Relaxed structures: F-43m AlP(110) on I4/mmm Bi2O2Te(101)

5 cells of AlP(110) on 4 of Bi2O2Te(101), with [1-12] along [1-1-1]; the film is strained by +3.8% and −3.3% in the plane and −0.2% along its normal. The learned potential PET-MAD placed the film on the substrate, for up to three pairs of terminations. DFT then relaxed up to 6 Å on each side of the interface, with the rest of the substrate held and the rest of the film rigid, and the same atoms of each slab alone.

The interface (50 Al, 48 Bi, 48 O, 50 P and 24 Te atoms), relaxed in r2SCAN+rVV10:
220
Lattice="1.9898 6.6526 0 -13.9289 6.6526 0 0 0 56" pbc="T T F"
Bi -0.01 1.499 7.319
Bi -9.959 8.152 7.319
Bi -5.979 8.152 7.319
Bi -1.999 8.152 7.319
O -1.991 2.646 7.575
O -11.94 9.298 7.575
O -7.961 9.298 7.575
O -3.981 9.298 7.575
Te -11.938 5.936 8.249
Te -7.959 5.936 8.249
Te -3.979 5.936 8.249
Te 0.001 5.936 8.249
O -3.98 2.259 9.365
O 0 2.26 9.365
O -9.95 8.912 9.365
O -5.97 8.912 9.365
Bi -5.971 3.418 9.596
Bi -1.991 3.418 9.596
Bi -11.941 10.07 9.596
Bi -7.961 10.07 9.596
Bi -0.001 0.477 10.915
Bi -9.95 7.129 10.915
Bi -5.97 7.129 10.915
Bi -1.99 7.129 10.915
O -1.988 1.7 11.224
O -11.937 8.352 11.224
O -7.958 8.352 11.224
O -3.978 8.352 11.224
Te -7.959 4.761 12.158
Te -3.98 4.761 12.158
Te 0 4.761 12.158
Te -9.949 11.414 12.158
O 0 1.137 13.107
O -9.949 7.79 13.107
O -5.97 7.79 13.107
O -1.99 7.79 13.107
Bi -1.99 2.31 13.475
Bi -11.939 8.963 13.475
Bi -7.959 8.963 13.475
Bi -3.98 8.963 13.475
Bi -9.949 6.022 14.638
Bi -5.97 6.022 14.638
Bi -1.99 6.022 14.638
Bi -11.939 12.675 14.638
O -11.939 7.195 15.006
O -7.959 7.195 15.006
O -3.98 7.195 15.006
O 0 7.195 15.006
Te -3.98 3.571 15.955
Te 0 3.571 15.955
Te -9.949 10.224 15.955
Te -5.97 10.224 15.955
O -9.949 6.6 16.904
O -5.97 6.6 16.904
O -1.99 6.6 16.904
O -11.939 13.252 16.904
Bi -1.99 1.12 17.272
Bi -11.939 7.772 17.272
Bi -7.959 7.772 17.272
Bi -3.98 7.772 17.272
Bi -9.949 4.832 18.436
Bi -5.97 4.832 18.436
Bi -1.99 4.832 18.436
Bi -11.939 11.485 18.436
O -11.939 6.005 18.803
O -7.959 6.005 18.803
O -3.98 6.005 18.803
O 0 6.005 18.803
Te -3.98 2.381 19.753
Te 0 2.381 19.753
Te -9.949 9.033 19.753
Te -5.97 9.033 19.753
O -9.949 5.409 20.702
O -5.97 5.409 20.702
O -1.99 5.409 20.702
O -11.939 12.062 20.702
Bi -11.939 6.582 21.07
Bi -7.959 6.582 21.07
Bi -3.98 6.582 21.07
Bi 0 6.582 21.07
Bi -5.97 3.642 22.233
Bi -1.99 3.642 22.233
Bi -11.939 10.294 22.233
Bi -7.959 10.294 22.233
O -7.959 4.814 22.601
O -3.98 4.814 22.601
O 0 4.814 22.601
O -9.949 11.467 22.601
Te -0.069 1.236 23.543
Te -9.95 7.817 23.546
Te -5.923 7.844 23.561
Te -2.017 7.911 23.651
O -5.973 4.213 24.454
O -1.987 4.199 24.469
O -11.931 10.928 24.45
O -7.953 10.918 24.488
Bi -7.935 5.413 24.804
Bi -10.029 12.026 24.804
Bi 0.057 5.339 24.946
Bi -3.982 5.315 24.988
Bi -1.933 2.425 25.835
Bi -3.958 9.102 25.827
Bi -7.918 9.229 26.07
O -5.952 10.29 26.2
O -4.015 3.558 26.313
O -0.039 3.616 26.318
O -9.891 10.354 26.273
Bi -12.1 9.141 26.389
Te 0.015 0.105 27.387
Te -5.974 6.536 27.427
Te -1.997 6.662 27.372
O -7.953 9.996 28.093
O -11.754 9.856 28.291
Bi -9.956 11.009 28.451
Bi -8.034 4.429 28.599
Te -9.719 6.848 28.912
Bi -3.946 4.477 29.014
Bi -0.202 5.528 29.29
O -5.169 2.892 29.749
O -1.859 3.948 29.823
Al -2.96 8.373 31.003
P -13.06 8.801 31.01
Al -1.359 2.866 31.128
P -4.281 6.305 31.101
P -0.746 7.518 31.119
P -9.489 10.371 31.182
P -7.967 4.88 31.35
Al -10.155 5.698 31.323
Al -6.508 6.645 31.518
Al -11.736 10.549 31.667
P -5.248 2.918 33.08
P -1.743 4.231 33.088
Al -3.956 4.952 33.084
Al -0.473 6.256 33.112
Al -12.81 7.69 33.054
P -6.926 8.278 33.123
Al -9.16 8.997 33.093
P -12.14 12.312 33.134
P -10.548 7.066 33.167
Al -5.491 10.186 33.181
Al -1.416 2.958 35.047
P -7.923 4.938 35.047
Al -10.165 5.642 35.035
P -4.328 6.284 35.028
P -0.751 7.606 35.048
Al -2.98 8.278 35.042
P -9.508 10.301 35.045
Al -6.577 6.92 35.07
P -13.106 8.95 35.055
Al -11.768 10.941 35.061
P -5.335 2.964 36.976
Al -7.575 3.623 36.977
P -1.753 4.295 36.976
Al -3.994 4.954 36.977
Al -0.412 6.284 36.977
P -10.509 6.956 36.976
Al -12.749 7.615 36.977
P -6.927 8.287 36.976
Al -9.167 8.945 36.977
P -12.1 12.278 36.976
Al -1.407 2.958 38.904
P -7.922 4.96 38.904
Al -10.162 5.619 38.904
P -4.34 6.291 38.904
Al -6.58 6.949 38.904
P -0.758 7.621 38.904
Al -2.999 8.28 38.904
P -13.095 8.952 38.904
P -9.514 10.282 38.904
Al -11.754 10.941 38.904
P -5.335 2.964 40.831
Al -7.575 3.623 40.832
P -1.753 4.295 40.831
Al -3.994 4.954 40.832
Al -0.412 6.284 40.832
P -10.509 6.956 40.831
Al -12.749 7.615 40.832
P -6.927 8.287 40.831
Al -9.167 8.945 40.832
P -12.1 12.278 40.831
Al -1.407 2.958 42.759
P -7.922 4.96 42.759
Al -10.162 5.619 42.759
P -4.34 6.291 42.759
Al -6.58 6.949 42.759
P -0.758 7.621 42.759
Al -2.999 8.28 42.759
P -13.095 8.952 42.759
P -9.514 10.282 42.759
Al -11.754 10.941 42.759
P -5.33 2.944 44.698
P -1.749 4.274 44.698
Al -3.992 4.941 44.662
Al -0.41 6.272 44.662
P -10.504 6.935 44.698
Al -12.747 7.602 44.662
P -6.922 8.266 44.698
Al -9.165 8.933 44.662
Al -5.584 10.264 44.662
P -12.096 12.257 44.698
P -7.919 4.963 46.595
P -4.337 6.294 46.595
P -0.755 7.624 46.595
P -13.092 8.955 46.595
P -9.511 10.285 46.595
Al -1.397 2.965 46.687
Al -10.152 5.626 46.687
Al -6.571 6.957 46.687
Al -2.989 8.287 46.687
Al -11.744 10.948 46.687
Al -3.871 4.563 48.086
Al -0.289 5.893 48.086
Al -12.626 7.224 48.086
Al -9.044 8.554 48.086
Al -5.463 9.885 48.086
P -5.287 2.837 48.7
P -1.705 4.167 48.7
P -10.46 6.829 48.7
P -6.879 8.159 48.7
P -12.052 12.151 48.7

The strained slab of F-43m AlP(110) alone (50 Al and 50 P atoms), relaxed in r2SCAN+rVV10:
100
Lattice="1.9898 6.6526 0 -13.9289 6.6526 0 0 0 30.72" pbc="T T F"
P -7.862 4.845 6.516
P -4.279 6.175 6.515
P -0.698 7.506 6.516
P -13.034 8.836 6.516
P -9.453 10.167 6.515
Al -1.277 2.589 7.126
Al -10.034 5.25 7.127
Al -6.451 6.581 7.126
Al -2.87 7.911 7.126
Al -11.625 10.573 7.126
Al -7.557 3.645 8.53
Al -3.975 4.976 8.53
Al -0.394 6.307 8.53
Al -12.73 7.637 8.53
Al -9.149 8.968 8.53
P -5.318 2.984 8.626
P -1.736 4.314 8.626
P -10.491 6.976 8.626
P -6.91 8.306 8.626
P -12.083 12.298 8.626
P -7.905 4.945 10.521
P -4.323 6.275 10.521
P -0.742 7.606 10.521
P -13.078 8.937 10.521
P -9.497 10.267 10.521
Al -1.395 2.956 10.56
Al -10.151 5.617 10.56
Al -6.569 6.948 10.56
Al -2.988 8.278 10.56
Al -11.743 10.94 10.56
P -5.323 2.974 12.469
Al -7.563 3.632 12.47
P -1.741 4.304 12.469
Al -3.981 4.963 12.47
Al -0.4 6.293 12.47
P -10.496 6.965 12.469
Al -12.737 7.624 12.47
P -6.915 8.296 12.469
Al -9.155 8.954 12.47
P -12.088 12.287 12.469
Al -1.395 2.967 14.397
P -7.91 4.97 14.396
Al -10.15 5.628 14.397
P -4.328 6.3 14.396
Al -6.568 6.959 14.397
P -0.746 7.631 14.396
Al -2.986 8.289 14.397
P -13.083 8.961 14.396
P -9.501 10.292 14.396
Al -11.742 10.95 14.397
P -5.323 2.974 16.324
Al -7.563 3.632 16.324
P -1.741 4.304 16.324
Al -3.981 4.963 16.324
Al -0.4 6.293 16.324
P -10.496 6.965 16.324
Al -12.737 7.624 16.324
P -6.915 8.296 16.324
Al -9.155 8.954 16.324
P -12.088 12.287 16.324
Al -1.395 2.967 18.252
P -7.91 4.97 18.251
Al -10.15 5.628 18.252
P -4.328 6.3 18.251
Al -6.568 6.959 18.252
P -0.746 7.631 18.251
Al -2.986 8.289 18.252
P -13.083 8.961 18.251
P -9.501 10.292 18.251
Al -11.742 10.95 18.252
P -5.318 2.953 20.191
Al -7.561 3.62 20.155
P -1.736 4.284 20.191
Al -3.979 4.951 20.155
Al -0.398 6.281 20.155
P -10.492 6.945 20.191
Al -12.735 7.612 20.155
P -6.91 8.275 20.191
Al -9.153 8.942 20.155
P -12.084 12.267 20.191
P -7.906 4.972 22.088
P -4.325 6.303 22.088
P -0.743 7.633 22.088
P -13.08 8.964 22.088
P -9.498 10.294 22.088
Al -1.385 2.974 22.18
Al -10.14 5.635 22.18
Al -6.558 6.966 22.18
Al -2.977 8.296 22.18
Al -11.732 10.957 22.18
Al -3.858 4.572 23.579
Al -0.277 5.902 23.579
Al -12.614 7.233 23.579
Al -9.032 8.563 23.579
Al -5.45 9.894 23.579
P -5.274 2.846 24.193
P -1.693 4.177 24.193
P -10.448 6.838 24.193
P -6.866 8.168 24.193
P -12.04 12.16 24.193
